Relaxed structures: amorphous Zr50Pb40Ti10 oxide

A learned potential made each cell by melting and quenching, and DFT then relaxed it at 0 K.

A cell of the glass, with its volume free (O61Pb15Ti4Zr19), relaxed in r2SCAN+rVV10:
99
Lattice="11.2929 0 0 0 11.2929 0 0 0 11.2929" pbc="T T T"
Ti 7.887 7.891 0.133
Ti 2.462 3.464 0.237
O 1.768 7.594 0.202
Zr 5.879 10.358 0.182
O 5.995 8.21 0.259
Zr 2.858 0.272 0.461
Pb 3.945 6.817 0.6
O 10.035 11.214 0.579
O 10.389 2.31 0.771
O 1.026 4.25 0.912
Pb 11.105 9.193 0.933
O 3.999 4.331 1.015
O 7.828 9.736 1.003
Pb 6.242 2.257 1.248
O 8.494 6.921 1.433
O 1.023 0.649 1.642
Zr 10.133 4.154 1.579
O 3.109 2.097 1.664
O 5.906 10.981 2.157
O 3.054 10.666 2.364
Zr 10.486 0.918 2.523
O 8.28 4.091 2.549
Pb 6.941 6.011 2.916
Pb 1.269 6.97 2.86
Pb 4.397 9.023 2.855
Zr 3.696 3.717 2.97
O 11.019 5.345 3.03
O 9.794 10.315 2.983
Zr 7.756 10.547 2.998
O 8.404 1.259 3.061
O 3.063 5.699 3.177
O 10.463 2.853 3.421
Zr 2.341 0.946 3.464
O 1.973 3.088 3.84
O 7.476 8.591 3.802
O 4.327 1.817 3.875
O 0.47 0.553 4.189
Zr 8.524 3.035 4.354
O 4.932 4.546 4.359
O 3.014 8.201 4.404
Zr 0.397 4.109 4.645
Pb 10.383 8.738 4.689
O 6.927 10.848 4.909
O 7.468 4.917 5.007
O 5.476 7.235 5.008
O 6.784 2.299 5.089
Zr 3.667 6.252 5.143
O 1.441 5.82 5.206
O 3.064 11.286 5.229
Zr 5.124 0.727 5.342
Ti 6.519 8.688 5.379
O 9.802 4.408 5.646
O 5.055 9.756 6.025
O 9.427 1.887 6.116
Zr 5.797 3.879 6.083
O 0.929 8.986 6.132
Zr 2.942 9.372 6.215
O 9.714 10.265 6.178
O 0.587 2.893 6.288
Pb 0.29 0.402 6.393
Zr 8.475 5.917 6.526
O 10.246 7.071 6.474
O 7.603 7.877 6.644
O 4.05 4.845 6.74
O 4.968 2.054 6.806
O 2.993 7.32 6.841
Pb 8.105 0.309 6.853
Zr 0.972 6.831 6.985
O 6.859 4.923 7.55
Zr 10.145 3.326 7.565
O 0.82 5.04 7.895
Pb 2.151 3.049 7.99
O 9.413 5.204 8.184
Pb 9.918 8.837 8.207
O 2.982 9.85 8.169
O 8.478 2.844 8.684
Pb 6.017 8.193 8.739
O 0.788 7.899 8.805
O 0.013 2.405 8.962
Pb 4.517 5.254 8.984
O 9.818 0.05 9.349
Pb 6.353 1.734 9.258
Zr 8.021 4.666 9.689
O 3.812 7.335 9.671
O 7.055 9.998 9.716
Zr 2.391 8.885 9.797
O 7.519 6.733 9.884
O 2.583 4.484 9.973
Pb 0.496 5.808 10.193
Zr 11.262 1.134 10.588
O 1.977 1.838 10.621
O 6.5 3.612 10.551
O 9.433 8.807 10.633
O 1.244 10.548 10.631
Ti 8.693 10.718 10.664
O 4.784 0.884 11.136
O 9.44 4.754 11.074
O 3.831 9.783 11.141
O 7.416 0.77 11.156

A cell of the glass, with its volume free (O61Pb15Ti4Zr19), relaxed in r2SCAN+rVV10:
99
Lattice="11.3854 0 0 0 11.3854 0 0 0 11.3854" pbc="T T T"
O 2.967 7.874 0.599
Zr 0.922 9.612 0.65
O 2.685 2.465 0.658
O 9.053 6.636 0.669
O 0.35 7.618 0.697
O 2.621 10.998 0.965
O 3.794 5.129 1.066
Pb 4.411 9.538 1.056
O 10.102 2.942 1.234
Zr 4.8 2.989 1.182
O 0.868 4.953 1.173
Ti 7.808 5.446 1.262
Pb 9.508 0.814 1.789
O 6.577 6.827 1.798
O 6.215 4.338 1.911
O 6.354 1.825 1.966
Zr 1.836 6.689 2.077
O 0.307 11.232 2.093
Zr 1.966 1.202 2.239
Pb 10.018 7.977 2.214
Zr 10.963 4.2 2.7
O 8.709 4.699 2.665
O 1.312 8.778 2.664
O 3.849 1.924 2.85
O 0.794 2.618 2.975
Zr 5.15 5.96 2.971
O 11.288 6.386 3.141
O 3.659 7.255 3.08
Zr 7.189 3.131 3.447
Pb 5.307 0.277 3.462
O 8.952 2.099 3.731
O 2.004 5.268 3.692
Ti 0.782 10.136 3.755
O 2.094 0.139 4.078
O 5.163 4.259 4.19
O 10.475 9.954 4.323
O 6.322 1.752 4.758
Pb 3.019 3.241 4.783
O 10.754 4.396 4.777
O 5.806 6.618 4.846
Pb 8.652 6.609 4.992
O 7.673 4.168 5.236
Zr 0.795 5.941 5.215
Pb 4.179 8.19 5.329
Pb 8.281 11.019 5.298
O 1.373 9.444 5.382
O 4.434 0.105 5.726
O 10.771 7.257 5.802
Pb 9.449 2.892 5.851
O 8.584 8.797 5.995
Zr 5.942 4.895 6.12
O 2.517 6.851 6.096
Zr 2.459 11.09 6.223
Zr 10.788 9.266 6.394
Ti 5.535 1.339 6.535
O 4.788 3.113 6.505
O 2.029 1.501 6.674
O 9.945 11.145 6.678
O 1.199 4.769 6.879
O 7.092 0.617 7.142
O 7.547 6.249 7.162
O 5.863 8.517 7.25
O 4.42 5.376 7.483
O 0.916 10.222 7.632
Zr 7.829 8.286 7.796
O 3.441 10.047 7.828
Pb 0.704 2.802 7.896
O 6.683 3.823 7.965
Zr 2.533 5.91 7.96
O 4.835 1.415 8.331
O 1.036 7.456 8.285
O 9.88 8.827 8.337
Ti 1.978 8.979 8.578
Zr 4.745 3.506 8.709
O 2.694 3.659 8.927
Zr 5.038 9.208 8.928
O 9.421 4.506 9.009
O 3.564 7.715 8.961
Zr 7.552 5.22 9.142
O 7.132 9.732 9.172
Pb 10.478 10.994 9.193
Pb 6.851 0.716 9.529
O 8.008 7.176 9.605
O 5.453 5.223 9.939
Pb 10.643 7.028 9.894
Pb 3.12 0.708 9.998
O 2.34 5.819 10.132
O 1.659 9.74 10.143
O 9.115 1.455 10.259
O 0.295 3.243 10.299
O 4.762 10.698 10.388
Zr 9.661 3.245 10.641
O 4.938 2.589 10.654
O 5.474 8.083 10.686
Zr 4.133 6.545 10.818
Zr 1.885 4.06 11.077
O 7.897 4.362 11.106
Pb 7.631 8.631 11.292
O 10.471 9.914 11.337

A cell of the glass, with its volume free (O62Pb16Ti4Zr19), relaxed in r2SCAN+rVV10:
101
Lattice="11.5756 0 0 0 11.5756 0 0 0 11.5756" pbc="T T T"
O 11.114 1.125 0.116
Ti 1.444 1.105 0.173
O 5.469 9.326 0.436
O 3.466 6.59 0.528
O 2.033 2.659 0.694
Pb 2.296 8.714 0.935
Pb 9.098 10.357 0.914
Pb 1.643 4.931 1.418
O 6.191 6.724 1.426
O 10.455 6.326 1.599
O 5.273 11.555 1.612
O 1.511 0.089 1.745
O 11.103 9.424 1.896
O 3.763 4.442 2.252
O 4.212 8.251 2.543
O 7.687 9.733 2.711
Pb 10.756 2.76 2.779
Zr 4.675 6.108 2.81
O 1.647 7.485 2.755
Zr 5.613 9.857 2.768
O 9.776 11.523 2.835
Pb 3.208 2.315 2.952
Zr 0.186 11.056 3.089
O 1.323 3.573 3.252
Pb 7.693 6.945 3.263
Pb 11.078 7.672 3.296
O 6.259 5.274 3.721
O 3.912 10.235 4.011
Pb 6.562 2.875 4.154
Zr 2.84 8.537 4.158
O 6.325 11.395 4.236
O 0.168 1.233 4.288
O 1.039 9.713 4.338
Zr 8.346 11.17 4.271
O 6.167 8.288 4.415
O 8.53 1.734 4.504
O 3.75 6.637 4.579
O 10.719 3.719 4.768
O 3.235 3.091 5.222
Zr 1.27 3.885 5.326
Pb 4.561 0.15 5.537
O 1.377 5.859 5.538
O 9.902 11.433 5.653
Zr 10.174 1.984 5.837
O 8.167 9.725 5.858
O 2.689 8.434 6.214
O 6.097 2.626 6.295
Zr 6.545 8.573 6.358
Zr 3.259 6.196 6.507
Pb 0.968 11.485 6.546
Pb 0.409 7.822 6.622
O 4.859 4.979 6.797
O 0.279 2.968 6.852
O 8.903 3.136 6.946
O 5.153 10.034 7.004
O 7.345 6.887 7.074
Zr 4.183 2.987 7.163
O 2.479 1.537 7.378
O 2.465 4.351 7.355
O 4.846 7.417 7.49
Zr 9.219 10.754 7.533
O 10.537 0.904 7.748
O 7.626 0.553 7.774
Pb 10.074 4.835 7.868
O 10.812 9.462 7.872
O 5.055 1.018 8.138
Zr 7.331 2.576 8.052
O 2.138 7.12 8.211
Zr 3.627 8.951 8.199
Zr 6.053 5.737 8.309
O 2.205 10.436 8.28
O 7.406 9.63 8.364
Zr 1.373 3.103 8.69
O 7.907 4.755 8.737
Ti 6.217 11.106 8.683
O 5.714 3.609 8.771
Pb 8.654 7.723 9.04
Zr 3.213 0.509 9.08
O 3.383 2.649 9.287
O 10.986 3.317 9.307
O 4.569 10.428 9.459
O 1.169 1.188 9.735
O 9.649 11.064 9.675
Zr 10.316 1.436 9.83
O 8.477 2.318 9.869
O 4.523 5.676 9.885
O 6.722 7.021 9.958
Pb 11.534 9.841 9.98
O 1.756 4.579 10.098
Zr 2.503 6.374 10.083
O 3.679 8.19 10.079
O 9.95 5.705 10.372
O 6.453 0.107 10.454
Pb 4.545 3.557 10.854
Pb 8.26 4.353 10.929
O 9.86 8.424 11.048
O 0.909 7.3 11.066
O 3.309 0.354 11.162
Zr 5.27 7.39 11.31
Ti 10.713 6.885 11.505
Ti 5.058 11.069 11.478

A cell of the glass, with its volume free (O61Pb15Ti4Zr19), relaxed in r2SCAN+rVV10:
99
Lattice="11.4462 0 0 0 11.4462 0 0 0 11.4462" pbc="T T T"
O 9.747 7.145 0.319
O 5.727 10.235 0.453
O 7.146 1.007 0.69
Pb 4.891 4.886 0.706
O 8.284 3.285 0.76
O 9.271 10.362 0.771
Zr 10.476 2.81 0.996
Pb 4.727 0.707 1.139
Pb 2.424 8.596 1.053
O 0.729 4.047 1.206
O 0.329 9.119 1.178
O 0.081 1.074 1.611
O 2.604 10.978 1.55
Zr 10.836 7.541 2.049
O 5.649 3.2 2.092
O 1.295 6.687 2.383
Ti 1.688 0.726 2.482
O 2.721 2.174 2.542
O 3.44 4.748 2.504
Pb 6.789 8.442 2.549
Ti 1.629 4.911 2.613
Zr 7.626 2.944 2.746
O 9.778 3.023 2.81
O 9.123 8.363 2.912
Pb 9.695 10.701 3.08
O 5.627 6.513 3.338
O 8.029 1.071 3.358
O 10.321 6.068 3.501
O 4.842 0.509 3.578
Zr 4.249 3.066 3.624
O 7.834 4.606 3.837
O 11.318 8.594 4.071
O 1.747 0.112 4.246
O 1.24 4.325 4.236
Pb 3.707 7.104 4.319
O 4.713 9.165 4.295
O 7.308 10.1 4.28
O 6.227 2.597 4.622
Zr 6.658 0.598 4.708
Pb 10.38 4.163 4.666
Zr 9.584 7.464 4.841
O 7.503 7.562 4.803
Zr 3.585 10.854 4.928
O 4.623 4.628 4.99
Zr 6.594 5.662 4.96
O 3.664 2.256 5.466
Zr 6.357 8.975 5.756
O 2.546 9.196 5.806
Zr 0.45 9.113 5.923
O 8.977 5.92 6.11
O 5.339 10.9 6.074
O 11.059 10.975 6.055
Pb 1.03 1.286 6.26
O 0.046 6.996 6.321
O 5.387 7.188 6.263
O 9.723 8.899 6.396
O 7.853 0.528 6.527
Ti 4.831 3.274 6.471
Pb 2.009 5.507 6.661
O 6.373 4.59 6.812
O 2.823 0.012 6.912
Pb 8.113 3.062 7.041
O 7.278 9.705 7.439
Zr 9.362 10.723 7.374
O 5.681 1.934 7.465
Zr 10.211 6.095 7.746
O 3.82 4.093 7.808
O 10.344 4.102 7.762
Zr 6.184 0.006 7.937
Zr 2.957 9.679 7.91
O 10.25 1.048 8.022
O 2.995 7.452 7.988
O 0.989 9.392 7.987
Pb 5.283 6.058 8.22
O 0.927 5.615 8.706
O 4.815 10.197 8.8
O 8.564 6.569 8.937
O 10.836 7.68 9.038
Zr 10.476 2.626 9.198
Zr 1.38 7.635 9.297
O 8.321 3.185 9.365
O 9.353 10.128 9.411
Pb 3.543 2.509 9.527
O 7.215 0.611 9.586
O 1.015 2.85 9.62
Zr 9.186 8.154 10.08
O 2.541 9.208 10.053
Pb 5.032 8.651 10.516
O 5.763 3.053 10.622
Zr 1.16 4.71 10.629
O 7.323 8.737 10.561
Ti 7.337 2.277 10.734
O 10.472 4.275 10.77
O 9.917 1.555 10.909
O 3.113 4.213 10.879
Pb 8.368 5.263 10.943
O 1.534 6.691 11.071
Zr 7.651 10.734 11.14
Pb 11.232 10.983 11.093

A cell of the glass, with its volume free (O62Pb16Ti3Zr20), relaxed in r2SCAN+rVV10:
101
Lattice="11.5753 0 0 0 11.5753 0 0 0 11.5753" pbc="T T T"
O 2.113 5.534 0.088
Pb 11.467 8.78 0.093
O 0.504 11.312 0.212
O 2.348 1.473 0.344
Pb 8.96 3.553 0.3
O 11.206 6.334 0.603
Zr 3.184 7.158 0.646
O 2.013 8.993 0.616
O 5.098 8.462 0.721
O 8.524 6.565 0.836
O 9.87 1.598 0.942
Zr 0.298 1.649 1.039
O 7.023 11.29 0.965
O 4.172 3.288 1.168
O 4.677 5.909 1.244
O 6.857 4.55 1.26
Zr 6.542 6.908 1.344
Pb 9.288 11.006 1.459
O 3.762 11.362 1.52
Zr 3.497 1.707 2.181
Zr 10.006 6.341 2.196
O 7.408 8.466 2.373
Pb 5.761 10.18 2.377
O 1.477 2.522 2.517
Pb 1.641 4.933 2.478
Zr 5.346 4.303 2.637
O 10.02 4.317 2.66
O 2.741 7.28 2.669
O 10.331 8.337 2.656
O 11.474 0.658 3.09
O 5.334 2.14 3.105
O 5.948 6.381 3.365
O 3.666 4.747 3.808
O 11.515 6.157 3.91
O 8.353 10.697 3.94
O 8.831 6.415 4.034
Zr 8.715 8.737 3.978
Pb 7.431 2.18 4.072
Pb 0.792 8.346 4.084
Ti 0.923 1.586 4.236
Zr 4.012 6.894 4.227
O 2.895 1.669 4.282
O 6.396 4.131 4.434
Zr 10.337 4.592 4.662
O 4.478 8.775 4.89
O 11.362 2.834 5.085
Zr 7.239 5.859 5.217
O 2.302 6.769 5.244
Pb 4.669 0.058 5.253
O 7.395 8.152 5.437
O 10.295 9.255 5.391
Pb 9.958 11.526 5.363
O 0.964 0.252 5.578
Pb 3.818 3.326 5.662
O 8.632 4.268 5.672
O 6.445 1.512 5.945
O 5.265 6.431 5.993
O 1.779 4.029 6.212
Zr 5.72 8.563 6.415
O 10.912 5.252 6.622
Zr 1.348 5.993 6.782
O 3.593 0.702 7.11
O 5.67 10.471 7.06
Ti 0.285 3.324 7.321
O 7.719 6.16 7.268
O 0.835 7.891 7.348
Zr 1.627 11.545 7.458
Pb 10.423 8.76 7.602
O 10.142 2.919 7.745
O 2.771 9.833 7.7
Zr 9.028 4.704 7.809
Zr 6.867 1.783 7.876
O 2.952 6.369 7.948
O 1.081 1.881 8.093
O 11.398 10.75 8.098
Pb 5.193 5.812 8.281
O 7.391 3.614 8.361
O 5.185 8.102 8.355
O 8.227 0.598 8.558
O 0.849 4.578 8.638
Zr 4.419 10.947 8.655
Zr 2.473 8.1 8.846
O 5.532 1.071 9.218
Pb 10.351 0.759 9.469
O 2.629 0.282 9.574
O 9.856 5.451 9.585
Pb 2.493 2.59 9.924
O 0.929 7.432 9.988
O 6.036 10.122 9.951
O 3.582 9.634 10.135
O 3.844 7.188 10.268
Pb 8.793 7.351 10.303
Ti 5.3 8.437 10.365
Zr 0.413 5.325 10.548
Zr 7.223 0.134 10.591
O 6.568 7.078 10.67
O 9.035 10.864 10.702
Pb 5.678 3.718 11.012
O 7.282 2.144 11.064
O 0.324 3.328 11.283
Zr 2.518 10.936 11.518

A cell of the glass, with its volume free (O61Pb15Ti4Zr19), relaxed in r2SCAN+rVV10:
99
Lattice="11.5901 0 0 0 11.5901 0 0 0 11.5901" pbc="T T T"
Pb 9.422 0.849 0.139
O 3.964 5.933 0.216
Pb 10.911 8.327 0.194
O 5.334 9.832 0.237
Zr 1.193 0.025 0.253
O 7.46 8.37 0.306
O 11.507 4.706 0.538
Zr 5.305 7.683 0.629
Ti 7.119 10.074 0.592
O 1.085 2.01 0.836
O 5.586 4.11 1.172
O 3.316 8.563 1.223
O 10.954 11.048 1.313
O 8.685 3.872 1.528
O 2.375 4.285 1.528
O 1.355 6.833 1.732
Zr 3.971 10.558 1.753
Ti 4.111 4.873 1.861
O 8.239 10.661 1.995
Pb 6.841 2.569 2.118
Ti 0.641 5.153 2.115
O 5.59 0.029 2.248
O 2.169 0.126 2.221
Pb 8.47 6.314 2.177
Zr 2.11 2.367 2.63
O 4.482 6.583 2.612
O 9.975 8.317 2.596
O 5.959 8.937 2.557
O 3.991 3.057 2.998
Zr 10.093 10.302 3.04
O 10.68 5.751 3.147
Zr 2.577 7.905 3.111
O 0.755 3.648 3.351
O 0.903 9.074 3.522
O 3.376 9.873 3.646
Zr 6.862 10.791 3.649
O 6.917 6.362 3.97
O 6.793 3.418 4.165
Zr 11.229 7.484 4.178
O 11.293 11.537 4.207
O 1.493 6.482 4.285
Zr 5.589 7.796 4.316
Zr 1.669 11.058 4.316
O 8.774 11.203 4.399
O 2.27 1.39 4.476
O 3.653 7.552 4.898
O 6.272 0.66 4.957
O 10.307 9.149 5.046
O 6.474 9.458 5.128
Pb 4.333 2.315 5.166
Pb 11.02 4.14 5.211
O 4.324 4.681 5.323
Zr 6.448 4.951 5.464
Pb 7.976 2.001 5.619
Zr 2.838 5.814 5.907
O 10.8 6.561 5.97
Zr 10.315 10.886 6.09
O 8.341 5.205 6.185
O 5.946 6.899 6.248
O 1.187 10.676 6.256
O 1.28 4.706 6.457
Pb 8.636 7.46 6.556
Pb 6.122 10.812 6.914
O 6.592 3.508 6.967
Pb 2.251 8.766 7.018
O 8.462 10.848 7.109
O 11.024 0.936 7.347
O 4.486 9.115 7.353
O 3.511 6.402 7.74
O 10.307 3.844 7.902
O 10.663 9.834 7.901
Zr 8.165 4.316 8.088
Pb 11.471 5.844 8.07
Zr 5.238 7.408 8.14
O 8.45 2.153 8.281
O 9.175 6.241 8.534
Ti 10.165 2.032 8.601
O 6.609 5.919 8.715
O 7.172 8.648 8.773
O 2.284 10.052 8.761
Zr 0.531 11.059 8.792
Zr 8.848 10.157 9.028
O 10.038 0.226 9.635
Pb 4.306 10.441 9.711
O 1.183 1.009 9.951
Zr 7.999 7.073 10.054
O 9.482 8.607 10.084
O 7.977 4.177 10.167
O 4.495 8.007 10.167
O 10.559 2.785 10.379
Pb 5.593 4.478 10.417
Pb 1.25 3.263 10.648
O 0.434 10.149 10.622
O 7.779 10.949 10.742
Pb 2.396 7.263 10.993
O 6.503 6.278 11.348
Zr 9.545 4.3 11.448
O 9.414 6.305 11.411
O 3.117 11.123 11.544
